Relaxed surfaces of BaSbTe3 (P212121)

Miller indices refer to the conventional cell with roughly a = 18.1 Å, b = 4.6 Å, c = 16.9 Å. A slab's termination, or an adsorbate's site, needn't be the most stable one. Unless it was free, the lattice is the bulk crystal's, which may come from another functional.

A (100) slab (8 Ba, 8 Sb and 24 Te atoms), relaxed in r2SCAN:
40
Lattice="4.6977 0 0 0 17.2352 0 0 0 34.712" pbc="T T F"
Te 1.158 9.401 7.709
Sb 1.181 11.731 9.058
Te 0.959 5.042 9.382
Ba 3.49 7.844 9.824
Te 1.411 15.707 10.205
Te 3.502 11.563 10.871
Ba 1.473 1.89 11.039
Te 4.02 4.575 11.626
Sb 3.403 15.217 12.114
Te 1.19 8.108 12.413
Te 3.717 0.6 13.169
Sb 1.296 10.775 13.297
Te 1.224 4.081 13.873
Te 1.483 14.33 14.324
Ba 3.528 6.716 14.621
Te 3.605 10.438 15.059
Ba 1.251 0.76 15.785
Sb 3.433 13.621 16.309
Te 3.1 3.737 16.545
Te 1.146 7.57 17.078
Te 3.552 16.188 17.634
Te 1.597 12.355 18.167
Sb 1.265 5.003 18.403
Ba 3.447 9.377 18.927
Te 1.093 1.821 19.653
Ba 1.17 15.333 20.091
Te 3.215 5.713 20.388
Te 3.473 12.699 20.839
Sb 3.402 2.158 21.415
Te 0.98 9.218 21.543
Te 3.507 16.725 22.299
Sb 1.295 6.6 22.599
Te 0.677 13.193 23.086
Ba 3.224 10.508 23.673
Te 1.196 2.945 23.841
Te 3.286 7.089 24.507
Ba 1.207 16.462 24.888
Te 3.739 13.66 25.33
Sb 3.516 3.113 25.655
Te 3.54 0.783 27.004

A (101) slab (8 Ba, 8 Sb and 24 Te atoms), relaxed in r2SCAN with the first 24 atoms held:
40
Lattice="4.6977 0 0 0 25.0734 0 0 0 32.4368" pbc="T T F"
Sb 3.356 6.662 12.881
Te 1.161 25.063 13.092
Ba 1.255 14.34 13.228
Te 1.547 4.364 13.313
Te 3.441 21.469 13.448
Te 3.537 11.813 13.767
Te 0.801 17.825 14.29
Te 3.305 2.93 15.275
Te 3.458 7.494 15.623
Te 3.741 15.788 15.614
Ba 3.443 24.386 15.586
Ba 1.122 10.076 15.674
Te 1.393 13.831 16.823
Ba 3.471 19.542 16.763
Te 1.109 22.124 16.814
Ba 1.094 5.232 16.851
Te 0.956 1.615 17.162
Te 3.15 11.793 18.147
Te 1.188 17.805 18.67
Te 1.092 8.15 18.988
Te 3.896 0.181 19.124
Ba 3.604 15.278 19.209
Te 3.509 4.555 19.344
Sb 1.008 22.956 19.556
Sb 1.176 25.024 8.273
Te 1.199 2.577 8.949
Te 3.536 23.9 9.686
Te 1.244 12.503 10.216
Sb 3.292 10.841 11.156
Ba 3.558 1.999 11.422
Te 1.397 8.496 12.011
Sb 1.08 22.513 12.009
Sb 3.429 7.105 20.428
Te 3.746 21.122 20.426
Ba 1.209 2.546 21.015
Sb 0.943 18.778 21.281
Te 3.593 17.115 22.221
Te 1.187 5.718 22.75
Te 3.548 1.968 23.488
Sb 3.525 4.594 24.163
